Relaxed structures from a DFT study of these cases:
- tetrakis(ethylmethylamido)hafnium adsorbed on a full inhibitor layer of ethanol (bound by EtOH → C2H5O* + ½ H2; 5.7 per nm²) on bare Ru(0001)
- the reaction Hf(NEtMe)4 → C12H31HfN4* + H* (by C-H scission; Hf(NEtMe)4 = tetrakis(ethylmethylamido)hafnium) at a full inhibitor layer of ethanol (bound by EtOH → C2H5O* + ½ H2; 5.7 per nm²) on bare Ru(0001)
- the reaction [C2H5O]* + Hf(NEtMe)4 → NEtMe* + [C2H5O]Hf(NEtMe)3 (Hf(NEtMe)4 = tetrakis(ethylmethylamido)hafnium) at a full inhibitor layer of ethanol (bound by EtOH → C2H5O* + ½ H2; 5.7 per nm²) on bare Ru(0001)
- the reaction Hf(NEtMe)4 → Hf(NEtMe)3* + NEtMe* (Hf(NEtMe)4 = tetrakis(ethylmethylamido)hafnium) at a full inhibitor layer of ethanol (bound by EtOH → C2H5O* + ½ H2; 5.7 per nm²) on bare Ru(0001)
- tetrakis(ethylmethylamido)hafnium adsorbed on a full inhibitor layer of ethanol (bound by EtOH → C2H5O* + ½ H2; 5.7 per nm²), less one molecule per cell, on bare Ru(0001)
- the reaction Hf(NEtMe)4 → C12H31HfN4* + H* (by C-H scission; Hf(NEtMe)4 = tetrakis(ethylmethylamido)hafnium) at a full inhibitor layer of ethanol (bound by EtOH → C2H5O* + ½ H2; 5.7 per nm²), less one molecule per cell, on bare Ru(0001)
- the reaction Hf(NEtMe)4 → Hf(NEtMe)3* + NEtMe* (Hf(NEtMe)4 = tetrakis(ethylmethylamido)hafnium) at a full inhibitor layer of ethanol (bound by EtOH → C2H5O* + ½ H2; 5.7 per nm²), less one molecule per cell, on bare Ru(0001)
- the reaction [C2H5O]* + Hf(NEtMe)4 → NEtMe* + [C2H5O]Hf(NEtMe)3 (Hf(NEtMe)4 = tetrakis(ethylmethylamido)hafnium) at a full inhibitor layer of ethanol (bound by EtOH → C2H5O* + ½ H2; 5.7 per nm²), less one molecule per cell, on bare Ru(0001)

They can include metastable forms and reference structures, such as a clean host or a free molecule. Learned potentials proposed many of the starting structures, and made any amorphous part.

A slab (C16H40O8Ru100), relaxed in r2SCAN+rVV10 with the first 50 atoms held:
164
Lattice="13.485 0 0 -6.7425 11.6784 0 0 0 25" pbc="T T F"
Ru 0 1.557 6
Ru 2.697 1.557 6
Ru 5.394 1.557 6
Ru 8.091 1.557 6
Ru 10.788 1.557 6
Ru -1.349 3.893 6
Ru 1.348 3.893 6
Ru 4.045 3.893 6
Ru 6.742 3.893 6
Ru 9.439 3.893 6
Ru -2.697 6.229 6
Ru 0 6.229 6
Ru 2.697 6.229 6
Ru 5.394 6.229 6
Ru 8.091 6.229 6
Ru -4.046 8.564 6
Ru -1.349 8.564 6
Ru 1.348 8.564 6
Ru 4.045 8.564 6
Ru 6.742 8.564 6
Ru -5.394 10.9 6
Ru -2.697 10.9 6
Ru 0 10.9 6
Ru 2.697 10.9 6
Ru 5.394 10.9 6
Ru 1.348 0.779 8.126
Ru 4.045 0.779 8.126
Ru 6.742 0.779 8.126
Ru 9.439 0.779 8.126
Ru 12.136 0.779 8.126
Ru 0 3.114 8.126
Ru 2.697 3.114 8.126
Ru 5.394 3.114 8.126
Ru 8.091 3.114 8.126
Ru 10.788 3.114 8.126
Ru -1.349 5.45 8.126
Ru 1.348 5.45 8.126
Ru 4.045 5.45 8.126
Ru 6.742 5.45 8.126
Ru 9.439 5.45 8.126
Ru -2.697 7.786 8.126
Ru 0 7.786 8.126
Ru 2.697 7.786 8.126
Ru 5.394 7.786 8.126
Ru 8.091 7.786 8.126
Ru -4.046 10.121 8.126
Ru -1.349 10.121 8.126
Ru 1.348 10.121 8.126
Ru 4.045 10.121 8.126
Ru 6.742 10.121 8.126
Ru 0.005 1.54 10.225
Ru 10.776 1.555 10.232
Ru -1.362 3.903 10.24
Ru 4.045 3.884 10.222
Ru -0.001 6.229 10.229
Ru 8.096 6.23 10.25
Ru -4.043 8.57 10.25
Ru 4.051 8.57 10.22
Ru -5.398 10.898 10.249
Ru -2.706 10.892 10.237
Ru -0.001 10.906 10.242
Ru 2.692 1.57 10.256
Ru 5.397 1.564 10.257
Ru 8.095 1.557 10.257
Ru 1.381 3.883 10.295
Ru 6.744 3.882 10.264
Ru 9.429 3.896 10.266
Ru -2.707 6.234 10.255
Ru 2.699 6.228 10.275
Ru 5.385 6.238 10.266
Ru -1.351 8.573 10.252
Ru 1.356 8.566 10.256
Ru 6.737 8.556 10.263
Ru 2.704 10.908 10.258
Ru 5.39 10.899 10.264
Ru 4.084 0.71 12.276
Ru 9.436 0.743 12.29
Ru 1.387 0.79 12.321
Ru 6.739 0.809 12.293
Ru 12.116 0.79 12.312
Ru -0.055 3.089 12.252
Ru 5.4 3.108 12.315
Ru 10.827 3.103 12.287
Ru 4.026 5.404 12.293
Ru -1.361 5.462 12.296
Ru 1.311 5.48 12.308
Ru 6.757 5.487 12.301
Ru 9.454 5.45 12.311
Ru 0.008 7.749 12.303
Ru -2.73 7.809 12.349
Ru 2.754 7.804 12.308
Ru 5.389 7.803 12.334
Ru 8.073 7.804 12.325
Ru -4.057 10.14 12.286
Ru -1.306 10.148 12.318
Ru 1.296 10.141 12.31
Ru 4.039 10.122 12.313
Ru 6.784 10.141 12.281
Ru 8.097 3.1 12.365
Ru 2.694 3.05 12.51
H 8.103 6.21 13.396
O 4.162 3.924 13.842
O -0.037 6.181 13.826
O -1.362 2.374 13.857
O 4.082 8.7 13.881
O -0.031 9.659 13.941
O 1.725 1.887 14.067
O -2.682 7.706 14.34
O 8.202 3.079 14.543
H 6.433 0.576 14.762
H 3.412 0.952 14.843
H 9.635 4.478 14.803
H -4.655 8.117 14.818
H -3.55 9.489 14.908
H -5.305 11.08 15.032
H 5.309 5.878 15.127
C -3.615 8.396 15.102
H 8.069 0.008 15.159
C 2.416 1.315 15.167
H 6.411 4.503 15.173
C 0.013 6.278 15.249
H 1.551 7.774 15.216
C 4.165 9.225 15.212
H 4.849 10.079 15.179
C -1.354 2.498 15.268
C 8.899 3.79 15.264
C 4.348 3.973 15.257
H 2.153 6.121 15.335
C -0.192 10.153 15.264
C 0.269 11.585 15.419
H 10.279 1.419 15.52
H -1.742 3.495 15.523
H -0.804 6.94 15.548
H 3.168 9.6 15.479
H -1.251 10.055 15.527
H 11.733 0.43 15.64
H -0.311 2.45 15.602
H 4.562 2.957 15.602
C 5.485 4.904 15.584
H 3.406 4.308 15.706
H -0.168 5.276 15.657
C 1.364 6.799 15.674
C 1.627 0.177 15.781
C 11.306 1.401 15.899
H 2.572 2.103 15.914
H 5.668 7.875 15.925
H 0.381 9.501 15.938
H 0.665 0.529 16.159
H 4.006 7.336 16.244
C 4.664 8.204 16.201
H 6.863 0.246 16.45
C -3.403 8.109 16.58
H -4.553 11.416 16.61
C 8.764 3.794 16.739
H 5.589 5.029 16.665
H 1.419 6.898 16.761
H -3.468 7.033 16.761
H -2.416 8.446 16.904
H 11.288 1.498 16.988
H 8.058 3.037 17.076
H 8.422 4.787 17.051
H 9.743 3.645 17.204
H -4.161 8.612 17.186
H 4.71 8.654 17.196

A slab (C28H72HfN4O8Ru100), relaxed in r2SCAN+rVV10 with the first 50 atoms held:
213
Lattice="13.485 0 0 -6.7425 11.6784 0 0 0 30" pbc="T T F"
Ru 0 1.557 6
Ru 2.697 1.557 6
Ru 5.394 1.557 6
Ru 8.091 1.557 6
Ru 10.788 1.557 6
Ru -1.349 3.893 6
Ru 1.348 3.893 6
Ru 4.045 3.893 6
Ru 6.742 3.893 6
Ru 9.439 3.893 6
Ru -2.697 6.229 6
Ru 0 6.229 6
Ru 2.697 6.229 6
Ru 5.394 6.229 6
Ru 8.091 6.229 6
Ru -4.046 8.564 6
Ru -1.349 8.564 6
Ru 1.348 8.564 6
Ru 4.045 8.564 6
Ru 6.742 8.564 6
Ru -5.394 10.9 6
Ru -2.697 10.9 6
Ru 0 10.9 6
Ru 2.697 10.9 6
Ru 5.394 10.9 6
Ru 1.348 0.779 8.126
Ru 4.045 0.779 8.126
Ru 6.742 0.779 8.126
Ru 9.439 0.779 8.126
Ru 12.136 0.779 8.126
Ru 0 3.114 8.126
Ru 2.697 3.114 8.126
Ru 5.394 3.114 8.126
Ru 8.091 3.114 8.126
Ru 10.788 3.114 8.126
Ru -1.349 5.45 8.126
Ru 1.348 5.45 8.126
Ru 4.045 5.45 8.126
Ru 6.742 5.45 8.126
Ru 9.439 5.45 8.126
Ru -2.697 7.786 8.126
Ru 0 7.786 8.126
Ru 2.697 7.786 8.126
Ru 5.394 7.786 8.126
Ru 8.091 7.786 8.126
Ru -4.046 10.121 8.126
Ru -1.349 10.121 8.126
Ru 1.348 10.121 8.126
Ru 4.045 10.121 8.126
Ru 6.742 10.121 8.126
Ru 0.009 1.54 10.234
Ru 2.68 1.576 10.238
Ru 10.783 1.556 10.236
Ru -1.358 3.907 10.24
Ru 4.036 3.892 10.228
Ru -0.004 6.221 10.21
Ru -4.046 8.566 10.248
Ru -2.711 10.88 10.241
Ru -0.001 10.9 10.225
Ru 5.403 1.577 10.265
Ru 8.087 1.58 10.271
Ru 1.378 3.889 10.29
Ru 6.748 3.891 10.263
Ru 9.422 3.898 10.275
Ru -2.716 6.232 10.26
Ru 2.701 6.234 10.262
Ru 5.386 6.24 10.264
Ru 8.095 6.229 10.253
Ru -1.361 8.564 10.259
Ru 1.355 8.573 10.258
Ru 4.045 8.579 10.259
Ru 6.737 8.565 10.255
Ru -5.401 10.903 10.268
Ru 2.709 10.89 10.282
Ru 5.382 10.888 10.26
Ru 1.401 0.806 12.325
Ru 4.055 0.753 12.262
Ru 6.736 0.756 12.275
Ru 9.446 0.783 12.3
Ru 12.156 0.809 12.291
Ru -0.057 3.076 12.262
Ru 5.375 3.14 12.3
Ru 10.827 3.133 12.285
Ru 4.017 5.445 12.298
Ru 9.429 5.446 12.305
Ru -1.337 5.47 12.288
Ru 1.289 5.491 12.295
Ru 6.765 5.485 12.289
Ru 0.005 7.737 12.277
Ru -2.745 7.795 12.347
Ru 2.716 7.786 12.295
Ru 5.4 7.759 12.298
Ru 8.058 7.791 12.295
Ru -4.063 10.111 12.298
Ru -1.316 10.147 12.282
Ru 1.286 10.128 12.3
Ru 6.754 10.13 12.286
Ru 8.068 3.103 12.436
Ru 4.043 10.105 12.389
Ru 2.702 3.082 12.498
O -1.188 2.263 13.891
O 3.923 4.123 13.928
O -0.068 6.062 13.88
O -0.119 10.62 13.941
O 2.079 1.803 14.103
H 3.699 0.437 14.237
H 9.121 0.914 14.368
N 8.067 2.769 14.401
O -2.85 7.784 14.365
O 4.099 10.039 14.377
H -3.814 9.619 14.504
H 10.09 2.405 14.594
H 8.613 8.195 14.571
C 3.121 1.201 14.847
H 6.121 3.393 14.769
H 2.753 8.511 14.762
H 2.096 10.152 14.793
C 9.142 1.945 14.886
H 6.036 5.769 14.893
H 2.325 6.076 14.942
H 5.963 8.205 14.919
C -3.861 8.554 14.896
H -1.349 9.337 14.993
H 13.332 0.056 15.064
H 6.397 1.677 15.14
C 2.986 9.561 15.065
C -0.399 9.861 15.131
H 3.85 1.952 15.162
C 6.847 2.683 15.169
C -0.189 5.532 15.212
H 7.687 6.274 15.218
H 4.008 6.493 15.22
H 0.371 9.091 15.224
C -0.834 2.077 15.269
C 3.601 4.385 15.305
H -1.131 4.984 15.261
H 11.626 0.179 15.42
H 0.17 2.484 15.418
H 0.623 4.811 15.359
C 3.208 5.822 15.531
C 12.597 0.619 15.645
H 2.784 3.714 15.593
C 6.672 6.275 15.643
H -4.864 11.35 15.702
H 9.078 4.735 15.824
H 11.945 2.66 15.873
H 4.485 4.139 15.906
C 6.181 7.689 15.862
C 2.557 0.455 16.035
H -3.056 5.855 16.054
H -1.004 7.292 16.114
H 7.014 2.94 16.224
H 10.656 4.109 16.239
C -0.15 6.626 16.247
H 0.772 7.203 16.167
H -1.161 11.537 16.25
C 9.181 1.663 16.383
C 9.964 4.936 16.437
H 6.916 8.288 16.404
C -3.812 8.596 16.417
C -0.426 10.737 16.357
H 5.268 7.656 16.453
H 0.551 11.185 16.538
H 3.359 0.003 16.623
H 10.09 1.11 16.619
H 2.995 5.991 16.591
C 3.171 9.627 16.574
H 12.815 0.489 16.711
H 2.003 1.149 16.673
H 8.327 1.083 16.724
O 6.641 5.546 16.841
H -3.991 7.602 16.836
H -2.832 8.941 16.755
H -4.568 9.278 16.812
H 4.06 9.086 16.892
H 3.271 10.662 16.902
H 9.199 2.594 16.952
H 2.3 9.193 17.076
H -0.191 6.187 17.247
H -0.691 10.14 17.235
H 5.102 2.27 17.344
H -1.236 4.017 17.804
N 9.617 5.035 17.848
C 4.886 2.115 18.403
Hf 7.663 5.004 18.398
H -2.236 6.254 18.361
H 3.805 2.185 18.547
H 7.526 7.803 18.508
H 5.189 1.099 18.664
C -2.731 5.33 18.703
C -1.7 4.205 18.774
H 7.466 1.104 18.953
H 5.204 4.147 19.013
N 7.057 3.189 19.096
H 11.314 3.277 19.107
C 5.61 3.151 19.259
C 7.726 1.992 19.546
H 8.808 2.12 19.477
H -0.904 4.46 19.478
C 7.537 7.716 19.603
H -3.106 5.533 19.712
H -3.806 7.994 19.744
H -4.736 9.498 19.818
N 7.481 6.303 19.952
H 6.624 8.226 19.951
C -4.719 8.452 20.131
H 5.355 2.985 20.32
H 7.478 1.766 20.595
H -4.677 8.433 21.221
C 7.219 6.058 21.353
H 7.072 4.989 21.522
H 6.313 6.583 21.691
H 8.044 6.381 22.002

A slab (C28H72HfN4O8Ru100), relaxed in r2SCAN+rVV10 with the first 50 atoms held:
213
Lattice="13.485 0 0 -6.7425 11.6784 0 0 0 30" pbc="T T F"
Ru 0 1.557 6
Ru 2.697 1.557 6
Ru 5.394 1.557 6
Ru 8.091 1.557 6
Ru 10.788 1.557 6
Ru -1.349 3.893 6
Ru 1.348 3.893 6
Ru 4.045 3.893 6
Ru 6.742 3.893 6
Ru 9.439 3.893 6
Ru -2.697 6.229 6
Ru 0 6.229 6
Ru 2.697 6.229 6
Ru 5.394 6.229 6
Ru 8.091 6.229 6
Ru -4.046 8.564 6
Ru -1.349 8.564 6
Ru 1.348 8.564 6
Ru 4.045 8.564 6
Ru 6.742 8.564 6
Ru -5.394 10.9 6
Ru -2.697 10.9 6
Ru 0 10.9 6
Ru 2.697 10.9 6
Ru 5.394 10.9 6
Ru 1.348 0.779 8.126
Ru 4.045 0.779 8.126
Ru 6.742 0.779 8.126
Ru 9.439 0.779 8.126
Ru 12.136 0.779 8.126
Ru 0 3.114 8.126
Ru 2.697 3.114 8.126
Ru 5.394 3.114 8.126
Ru 8.091 3.114 8.126
Ru 10.788 3.114 8.126
Ru -1.349 5.45 8.126
Ru 1.348 5.45 8.126
Ru 4.045 5.45 8.126
Ru 6.742 5.45 8.126
Ru 9.439 5.45 8.126
Ru -2.697 7.786 8.126
Ru 0 7.786 8.126
Ru 2.697 7.786 8.126
Ru 5.394 7.786 8.126
Ru 8.091 7.786 8.126
Ru -4.046 10.121 8.126
Ru -1.349 10.121 8.126
Ru 1.348 10.121 8.126
Ru 4.045 10.121 8.126
Ru 6.742 10.121 8.126
Ru 5.404 1.538 10.248
Ru 2.691 1.556 10.236
Ru 8.089 1.561 10.241
Ru 10.79 1.558 10.241
Ru -1.36 3.9 10.244
Ru 4.041 3.892 10.241
Ru 6.755 3.91 10.246
Ru 0.004 6.21 10.244
Ru -4.051 8.559 10.215
Ru 4.046 8.565 10.221
Ru -0.002 10.904 10.23
Ru 0.011 1.535 10.254
Ru 1.349 3.896 10.268
Ru 9.438 3.897 10.262
Ru -2.702 6.22 10.257
Ru 2.689 6.238 10.27
Ru 5.4 6.227 10.266
Ru 8.086 6.225 10.26
Ru 6.744 8.55 10.269
Ru -1.351 8.567 10.261
Ru 1.355 8.562 10.277
Ru -5.398 10.904 10.259
Ru -2.693 10.903 10.262
Ru 2.701 10.894 10.271
Ru 5.382 10.894 10.261
Ru 3.99 0.801 12.296
Ru 6.794 0.846 12.333
Ru 9.461 0.755 12.279
Ru 12.158 0.786 12.318
Ru -0.064 3.054 12.29
Ru 2.701 3.145 12.278
Ru 5.406 3.135 12.259
Ru 10.803 3.116 12.308
Ru 4.022 5.41 12.304
Ru 9.436 5.398 12.298
Ru -1.356 5.456 12.304
Ru 6.747 5.493 12.305
Ru -0.007 7.75 12.271
Ru -2.736 7.797 12.29
Ru 2.739 7.833 12.323
Ru 5.405 7.78 12.326
Ru 8.095 7.767 12.338
Ru -4.049 10.067 12.286
Ru -1.281 10.148 12.313
Ru 1.283 10.135 12.333
Ru 4.049 10.11 12.328
Ru 6.741 10.163 12.283
Ru 1.42 0.749 12.357
Ru 8.055 3.112 12.352
Ru 1.316 5.45 12.403
O -4.06 8.515 13.848
O -1.293 2.268 13.894
O 2.808 4.542 13.896
O -0.161 6.014 13.932
O 4.178 8.602 13.858
O 2.825 1.002 14.043
N 7.358 2.023 14.048
O -0.077 10.238 14.047
H 5.33 2.738 14.232
H 9.187 1.016 14.383
C 6.257 2.57 14.832
H -3.222 10.894 14.822
C 8.38 1.513 14.967
H -1.162 8.735 14.965
H 0.239 4.362 15.071
H 8.957 6.212 15.142
H 0.589 8.573 15.07
C -0.23 9.299 15.107
H 5.761 11.599 15.106
C 3.146 0.191 15.163
H 9.499 3.34 15.22
C -0.305 5.307 15.165
C 4.502 8.786 15.236
C -1.013 2.049 15.275
H 3.538 3.224 15.289
H 6.505 3.518 15.32
C 3.05 4.205 15.256
H -1.364 5.053 15.294
H -2.814 6.637 15.282
C -4.128 8.327 15.259
H 5.353 9.476 15.284
H 0.069 2.151 15.419
H 4.85 5.367 15.399
H 2.919 10.211 15.479
H -5.598 11.211 15.545
H 10.943 0.56 15.616
H 7.934 0.716 15.579
H 5.939 1.838 15.59
C -3.82 6.896 15.622
H 4.83 7.823 15.636
H 8.352 8.622 15.585
H 3.975 0.681 15.695
C 12.02 0.681 15.725
H -3.404 9.005 15.729
C 9.005 2.586 15.844
H -1.514 2.835 15.849
H 2.087 4.093 15.768
C 3.891 5.267 15.918
H 3.383 6.233 15.872
H 2.514 8.581 16.035
C 3.311 9.325 15.989
C 1.963 0.014 16.085
H 1.216 6.458 16.165
C 0.197 6.108 16.343
H 6.981 6.851 16.376
C -0.254 10.02 16.44
H -1.047 10.772 16.445
H 1.616 0.978 16.463
H 9.732 2.151 16.531
H 8.248 3.087 16.452
H -0.44 6.974 16.53
H 0.698 10.519 16.63
H -3.885 6.757 16.704
H 12.291 0.515 16.773
H -4.509 11.064 16.939
H 4.075 5.017 16.966
H 3.592 9.598 17.01
H 4.818 2.734 17.234
H 0.199 5.484 17.241
H -0.438 9.317 17.258
C 6.771 6.711 17.445
H 10.569 4.987 17.506
H 5.684 6.594 17.54
H -1.91 3.577 17.811
O 7.407 5.538 17.878
H 6.725 8.828 17.87
H 4.465 1.272 18.165
C 4.443 2.363 18.189
C 7.217 7.924 18.24
H 8.298 8.066 18.161
H 6.695 0.703 18.33
H 3.4 2.671 18.292
C 10.97 4.353 18.298
H -1.828 4.962 18.908
H 10.398 1.106 19.011
N 9.897 3.803 19.091
C 7.027 1.215 19.243
H 11.979 1.866 19.206
N 6.71 2.626 19.242
Hf 7.921 4.26 19.234
H 8.107 1.073 19.314
C 5.286 2.911 19.335
H 6.965 7.797 19.296
H 5.154 4.005 19.377
C 11.034 1.655 19.71
H 6.564 0.697 20.097
C 10.35 2.939 20.173
H 4.887 2.527 20.289
H 11.253 1.008 20.562
H 9.436 6.249 20.707
H 9.479 2.672 20.792
H 11.031 3.49 20.844
N 7.679 5.151 21.053
H 5.105 6.165 21.063
C 8.621 6.186 21.437
H 8.168 7.185 21.497
H 6.12 4.002 21.798
C 6.618 4.95 22.021
C 5.575 6.066 22.044
H 6.019 7.028 22.302
H 9.075 5.971 22.416
H 4.794 5.854 22.778
H 7.053 4.842 23.029

A slab (C16H40O8Ru100), relaxed in r2SCAN+rVV10 with the first 50 atoms held:
164
Lattice="13.485 0 0 -6.7425 11.6784 0 0 0 25" pbc="T T F"
Ru 0 1.557 6
Ru 2.697 1.557 6
Ru 5.394 1.557 6
Ru 8.091 1.557 6
Ru 10.788 1.557 6
Ru -1.349 3.893 6
Ru 1.348 3.893 6
Ru 4.045 3.893 6
Ru 6.742 3.893 6
Ru 9.439 3.893 6
Ru -2.697 6.229 6
Ru 0 6.229 6
Ru 2.697 6.229 6
Ru 5.394 6.229 6
Ru 8.091 6.229 6
Ru -4.046 8.564 6
Ru -1.349 8.564 6
Ru 1.348 8.564 6
Ru 4.045 8.564 6
Ru 6.742 8.564 6
Ru -5.394 10.9 6
Ru -2.697 10.9 6
Ru 0 10.9 6
Ru 2.697 10.9 6
Ru 5.394 10.9 6
Ru 1.348 0.779 8.126
Ru 4.045 0.779 8.126
Ru 6.742 0.779 8.126
Ru 9.439 0.779 8.126
Ru 12.136 0.779 8.126
Ru 0 3.114 8.126
Ru 2.697 3.114 8.126
Ru 5.394 3.114 8.126
Ru 8.091 3.114 8.126
Ru 10.788 3.114 8.126
Ru -1.349 5.45 8.126
Ru 1.348 5.45 8.126
Ru 4.045 5.45 8.126
Ru 6.742 5.45 8.126
Ru 9.439 5.45 8.126
Ru -2.697 7.786 8.126
Ru 0 7.786 8.126
Ru 2.697 7.786 8.126
Ru 5.394 7.786 8.126
Ru 8.091 7.786 8.126
Ru -4.046 10.121 8.126
Ru -1.349 10.121 8.126
Ru 1.348 10.121 8.126
Ru 4.045 10.121 8.126
Ru 6.742 10.121 8.126
Ru 0.002 1.541 10.249
Ru 2.685 1.563 10.243
Ru 10.791 1.559 10.247
Ru -1.363 3.902 10.24
Ru 4.048 3.883 10.237
Ru -0.002 6.222 10.218
Ru -4.054 8.554 10.213
Ru 4.054 8.566 10.221
Ru 0.001 10.905 10.213
Ru 5.404 1.552 10.275
Ru 8.087 1.564 10.257
Ru 1.36 3.884 10.265
Ru 6.75 3.896 10.258
Ru 9.431 3.885 10.258
Ru -2.699 6.216 10.258
Ru 2.702 6.237 10.262
Ru 5.397 6.23 10.261
Ru 8.082 6.227 10.261
Ru 6.741 8.546 10.269
Ru -1.347 8.566 10.261
Ru 1.349 8.566 10.272
Ru -5.396 10.907 10.262
Ru -2.694 10.899 10.263
Ru 2.704 10.897 10.264
Ru 5.381 10.902 10.276
Ru 1.402 0.758 12.349
Ru 3.978 0.783 12.309
Ru 6.752 0.768 12.332
Ru 9.458 0.777 12.292
Ru 12.147 0.784 12.336
Ru -0.05 3.081 12.28
Ru 5.455 3.113 12.297
Ru 8.093 3.1 12.302
Ru 10.812 3.108 12.325
Ru 2.727 3.168 12.324
Ru 4.03 5.378 12.321
Ru 9.436 5.388 12.297
Ru -1.35 5.471 12.309
Ru 1.302 5.478 12.284
Ru 6.76 5.468 12.303
Ru -0.011 7.744 12.301
Ru -2.735 7.798 12.285
Ru 2.74 7.821 12.305
Ru 5.412 7.767 12.334
Ru 8.083 7.765 12.334
Ru -4.048 10.059 12.287
Ru -1.312 10.137 12.304
Ru 1.311 10.141 12.308
Ru 4.047 10.117 12.333
Ru 6.74 10.162 12.285
O -0.027 6.216 13.829
O -4.046 8.453 13.826
O 4.125 8.569 13.818
O -0.044 10.915 13.835
O -1.328 2.419 13.857
O 2.704 0.973 14.011
O 3.348 4.3 14.043
H 5.112 3.153 14.309
C 4.314 3.717 14.894
H -3.642 10.817 14.888
H 8.617 6.199 14.955
H 5.456 5.515 15.112
H -3.098 6.237 15.141
H -6.082 11.314 15.145
C 2.748 0.141 15.168
H 1.584 7.737 15.239
C -4.058 8.163 15.239
C 4.325 8.643 15.241
C -1.334 2.703 15.261
H 2.179 6.069 15.329
C 0.047 6.257 15.26
H 3.767 10.701 15.343
C -0.158 10.969 15.264
H 7.087 1.373 15.439
H -1.771 3.699 15.391
H 5.394 8.811 15.406
H 8.472 0.276 15.513
H 3.823 2.933 15.484
C 9.447 6.678 15.489
H -1.216 11.117 15.501
H 10.34 1.62 15.621
H -0.291 2.732 15.595
H -0.135 5.244 15.629
H -0.76 6.909 15.611
H -4.964 8.621 15.646
C 4.996 4.751 15.748
C 1.404 6.754 15.682
H 4.067 7.667 15.66
H -3.182 8.659 15.675
H 2.435 9.588 15.667
H 0.148 9.99 15.65
C 1.397 0.059 15.839
C 7.432 0.408 15.817
C 3.501 9.758 15.826
H 3.49 0.577 15.85
H 11.825 0.681 15.89
C 11.361 1.661 16.007
H 1.056 1.05 16.141
H 6.804 7.29 16.253
H 5.782 4.327 16.376
H 4.268 5.237 16.401
H 9.288 6.455 16.55
H -5.294 11.101 16.725
H 1.466 6.84 16.77
H 7.386 0.418 16.908
H 3.687 9.843 16.899
H 11.319 1.905 17.071
C 6.702 7.095 17.358
H 5.594 6.989 17.491
O 7.368 5.998 17.731
H 6.582 9.25 17.739
H 8.201 8.544 17.971
C 7.129 8.372 18.102
H 6.94 8.257 19.17
